Relaxed point defects in ThTi2O6 (C2/m)

Each is one defect in a periodic cell, named by the atoms that it adds and removes. Nearby atoms may have rearranged, and its site needn't be the most stable one. Unless it was free, the lattice is the bulk crystal's, which may come from another functional.

Ti in place of one O atom (O47Th8Ti17, charge -2), loosely relaxed in r2SCAN+rVV10:
72
Lattice="-9.8229 0 0.0205 3.4052 -7.6284 -6.1477 -3.4052 -7.6284 6.1477" pbc="T T T"
O -0.439 -7.639 -5.44
O 2.132 -7.619 -4.342
O -2.818 -5.868 -4.15
O -2.818 -9.384 -4.143
Ti -4.669 -9.519 -3.657
Ti 0.445 -7.618 -3.668
O -0.107 -9.541 -3.617
Ti -4.66 -5.731 -3.644
O -0.111 -5.727 -3.636
O -1.411 -11.519 -2.615
Ti -6.52 -7.625 -2.613
O -1.418 -3.736 -2.621
Ti -6.78 -11.429 -2.464
Ti -1.796 -5.671 -2.454
Ti -6.773 -3.827 -2.482
O -6.369 -9.589 -2.439
Ti -1.798 -9.587 -2.45
O -6.378 -5.678 -2.426
O -1.538 -7.628 -2.33
O -8.597 -11.55 -1.964
O -8.599 -3.719 -1.965
O -8.512 -7.637 -1.929
O -3.686 -9.64 -1.798
O -3.677 -5.612 -1.792
Ti -3.449 -7.63 -1.597
O -5.658 -7.637 -0.835
O -1.127 -13.306 -0.671
O -1.078 -9.617 -0.68
O -1.062 -5.643 -0.686
O -1.127 -1.953 -0.67
O -6.22 -11.497 -0.606
O -6.218 -3.772 -0.602
Th 0.02 -7.64 -0.076
Th -4.998 -13.396 0.043
Th -9.706 -11.446 0.047
Th -5.034 -1.86 0.03
Th -5.061 -9.655 0.093
Th -5.069 -5.61 0.084
Th -9.702 -3.801 0.051
O -3.486 -7.629 0.383
O -3.823 -11.501 0.635
O -3.824 -3.753 0.642
O -8.638 -13.403 0.69
O -8.587 -9.489 0.681
O -8.582 -5.777 0.676
O -8.61 -1.858 0.669
O -1.294 -11.424 1.869
O -1.233 -7.635 1.872
O -1.306 -3.835 1.867
O -6.251 -9.401 1.987
O -6.249 -5.833 1.985
O -3.618 -9.49 2.321
Ti -3.055 -7.628 2.307
O -3.621 -5.765 2.325
Ti -3.097 -11.425 2.402
Ti -3.104 -3.811 2.387
O -8.482 -11.402 2.483
Ti -8.041 -9.517 2.5
Ti -8.041 -5.736 2.495
O -8.498 -3.853 2.475
O -8.481 -7.626 2.573
O -9.693 -9.498 3.735
Ti -10.187 -7.626 3.727
O -4.757 -7.63 3.679
O -9.693 -5.75 3.702
Ti -5.27 -5.741 3.747
Ti -5.277 -9.516 3.752
O -12 -7.626 4.127
O -7.055 -9.537 4.294
O -7.05 -5.727 4.288
O -9.642 -7.613 5.54
Th -3.382 -7.637 6.08

Ti in place of one O atom (O47Th8Ti17, charge +3, atomic moments summing to 0.9 μB), loosely relaxed in r2SCAN+rVV10:
72
Lattice="-9.8229 0 0.0205 3.4052 -7.6284 -6.1477 -3.4052 -7.6284 6.1477" pbc="T T T"
O -0.324 -7.626 -5.483
O -2.802 -9.521 -4.175
O 2.185 -7.625 -4.232
O -2.799 -5.737 -4.174
Ti 0.42 -7.63 -3.773
Ti -4.593 -9.635 -3.68
Ti -4.592 -5.623 -3.678
O -0.107 -9.514 -3.608
O -0.103 -5.743 -3.6
O -1.406 -11.52 -2.685
O -1.405 -3.736 -2.683
Ti -1.737 -9.673 -2.477
O -6.312 -9.537 -2.518
O -6.309 -5.72 -2.516
Ti -1.737 -5.579 -2.475
Ti -6.809 -11.431 -2.423
Ti -6.758 -7.624 -2.399
Ti -6.809 -3.811 -2.42
O -1.604 -7.628 -2.348
O -8.598 -11.505 -1.956
O -8.597 -3.742 -1.954
O -8.533 -7.635 -1.887
O -3.656 -9.558 -1.834
O -3.656 -5.7 -1.835
Ti -3.427 -7.63 -1.572
O -5.617 -7.63 -0.883
O -1.149 -13.254 -0.697
O -1.096 -9.649 -0.719
O -1.1 -5.609 -0.717
O -1.15 -2.002 -0.695
O -6.232 -11.45 -0.605
O -6.232 -3.805 -0.603
Th -4.997 -13.378 -0.016
Th -0.082 -7.627 -0.033
Th -4.991 -1.876 -0.012
Th -9.692 -11.459 0.08
Th -5.032 -9.667 0.137
Th -5.035 -5.594 0.137
Th -9.695 -3.804 0.079
O -3.443 -7.627 0.344
O -3.789 -11.51 0.635
O -3.787 -3.75 0.632
O -8.638 -9.464 0.7
O -8.635 -5.794 0.698
O -8.697 -13.528 0.801
O -8.701 -1.731 0.8
O -1.283 -11.398 1.891
O -1.25 -7.628 1.925
O -1.283 -3.866 1.89
O -6.26 -9.359 1.967
O -6.26 -5.905 1.968
O -3.609 -9.476 2.305
O -3.611 -5.781 2.308
Ti -3.068 -11.415 2.357
Ti -3.03 -7.63 2.37
Ti -3.068 -3.848 2.356
O -8.486 -11.41 2.471
Ti -8.041 -9.485 2.484
Ti -8.042 -5.777 2.484
O -8.489 -3.848 2.472
O -8.502 -7.629 2.614
O -9.695 -9.539 3.733
Ti -5.289 -9.512 3.735
O -4.755 -7.629 3.71
O -9.696 -5.721 3.735
Ti -5.289 -5.74 3.734
Ti -10.187 -7.623 3.766
O -12.009 -7.628 4.157
O -7.054 -9.566 4.263
O -7.055 -5.684 4.263
O -9.599 -7.631 5.545
Th -3.55 -7.625 6.002

Ti in place of one O atom (O47Th8Ti17, charge +5, atomic moments summing to 0.9 μB), loosely relaxed in r2SCAN+rVV10:
72
Lattice="-9.8229 0 0.0205 3.4052 -7.6284 -6.1477 -3.4052 -7.6284 6.1477" pbc="T T T"
O -0.635 -7.538 -5.431
Ti 1.788 -9.458 -4.325
O -2.644 -9.578 -4.112
O -2.641 -5.601 -4.056
Ti -4.445 -9.648 -3.783
O -4.939 -7.605 -3.721
Ti -0.038 -7.475 -3.749
O 1.878 -7.515 -3.747
Ti -4.427 -5.596 -3.674
O 0.001 -9.504 -3.527
O -0.111 -5.643 -3.292
O -6.506 -9.539 -3.027
Ti -6.437 -7.568 -2.573
Ti -6.797 -11.517 -2.488
O -6.21 -5.704 -2.487
Ti -6.769 -3.797 -2.471
O -1.397 -11.472 -2.341
Ti -1.88 -9.549 -2.261
O -1.305 -7.624 -2.272
Ti -1.831 -5.566 -2.179
O -1.327 -3.678 -2.17
O -8.548 -11.47 -1.931
O -3.695 -9.516 -1.913
O -8.529 -3.627 -1.946
O -3.639 -5.638 -1.812
O -6.074 -11.227 -0.827
O -6.195 -7.803 -0.8
O -6.239 -3.841 -0.668
O -1.013 -13.444 -0.554
O -1.245 -9.547 -0.513
O -1.106 -5.685 -0.48
Th -5.232 -13.289 -0.093
Th -5.15 -1.913 -0.08
Th -9.406 -15.179 -0.015
Th -9.772 -11.449 0.04
Th -5.102 -5.737 -0.003
Th -9.595 -3.852 0.03
O -1.157 -1.735 0.038
Th -4.774 -9.551 0.131
Th -9.852 -7.628 0.115
O -8.329 -13.262 0.638
O -8.467 -5.799 0.614
O -8.303 -1.922 0.573
O -3.865 -11.595 0.742
O -8.619 -9.503 0.668
O -3.82 -7.543 0.669
O -4.009 -3.812 0.809
O -1.391 -3.801 1.834
O -1.304 -11.53 1.894
O -1.322 -7.59 1.87
O -6.187 -9.545 2.005
O -6.137 -5.845 2.057
Ti -3.068 -11.449 2.435
O -3.605 -9.554 2.379
Ti -8.01 -9.517 2.432
Ti -3.132 -7.664 2.402
Ti -7.911 -5.772 2.445
O -8.432 -3.859 2.412
O -8.454 -11.407 2.481
O -8.512 -7.628 2.483
Ti -3.282 -3.98 2.506
O -3.578 -5.803 2.671
O -9.654 -9.538 3.665
Ti -5.345 -9.51 3.696
Ti -10.178 -7.65 3.657
O -9.713 -5.722 3.671
O -4.742 -7.728 3.815
Ti -5.275 -5.814 3.929
O -11.969 -7.823 4.137
O -7.052 -9.494 4.309
O -7.072 -5.775 4.325
O -9.754 -7.621 5.482

Ti in place of one O atom (O47Th8Ti17, charge -1, atomic moments summing to 0.9 μB), loosely relaxed in r2SCAN+rVV10:
72
Lattice="-9.8229 0 0.0205 3.4052 -7.6284 -6.1477 -3.4052 -7.6284 6.1477" pbc="T T T"
O -0.424 -7.64 -5.455
O 2.114 -7.624 -4.323
O -2.808 -5.877 -4.157
O -2.805 -9.392 -4.149
Ti 0.404 -7.618 -3.704
Ti -4.64 -5.731 -3.654
O -0.112 -5.729 -3.65
Ti -4.648 -9.514 -3.649
O -0.103 -9.541 -3.629
O -1.405 -11.52 -2.623
O -1.428 -3.738 -2.64
O -6.336 -9.57 -2.476
Ti -6.658 -7.623 -2.529
O -6.324 -5.707 -2.458
Ti -1.777 -5.662 -2.451
Ti -6.787 -3.819 -2.469
Ti -6.788 -11.436 -2.442
Ti -1.778 -9.597 -2.449
O -1.528 -7.629 -2.338
O -8.591 -11.527 -1.959
O -8.595 -3.74 -1.957
O -8.543 -7.635 -1.925
O -3.669 -9.629 -1.804
O -3.663 -5.634 -1.806
Ti -3.412 -7.632 -1.584
O -5.707 -7.64 -0.828
O -1.143 -13.286 -0.671
O -1.069 -9.625 -0.681
O -1.055 -5.626 -0.691
O -1.129 -1.973 -0.677
O -6.238 -11.472 -0.6
O -6.229 -3.792 -0.594
Th 0.001 -7.627 -0.06
Th -5.006 -13.379 0.03
Th -5.034 -1.882 0.02
Th -9.689 -11.457 0.069
Th -5.034 -9.647 0.106
Th -5.046 -5.612 0.086
Th -9.682 -3.799 0.081
O -3.489 -7.628 0.375
O -3.819 -11.501 0.629
O -3.812 -3.757 0.636
O -8.638 -13.447 0.697
O -8.593 -9.483 0.686
O -8.578 -5.775 0.677
O -8.627 -1.801 0.697
O -1.294 -11.422 1.877
O -1.241 -7.645 1.882
O -1.3 -3.839 1.882
O -6.253 -9.386 1.984
O -6.245 -5.843 1.981
O -3.62 -9.486 2.323
Ti -3.055 -7.628 2.322
O -3.616 -5.765 2.327
Ti -3.098 -11.422 2.392
Ti -3.103 -3.819 2.374
O -8.482 -11.411 2.48
Ti -8.039 -9.515 2.495
Ti -8.033 -5.737 2.489
O -8.499 -3.843 2.482
O -8.482 -7.622 2.576
O -9.691 -9.515 3.729
Ti -5.279 -9.524 3.746
Ti -10.182 -7.628 3.723
O -4.753 -7.627 3.704
O -9.697 -5.73 3.698
Ti -5.272 -5.734 3.744
O -11.995 -7.623 4.134
O -7.056 -9.544 4.286
O -7.054 -5.718 4.279
O -9.616 -7.619 5.525
Th -3.444 -7.625 6.046
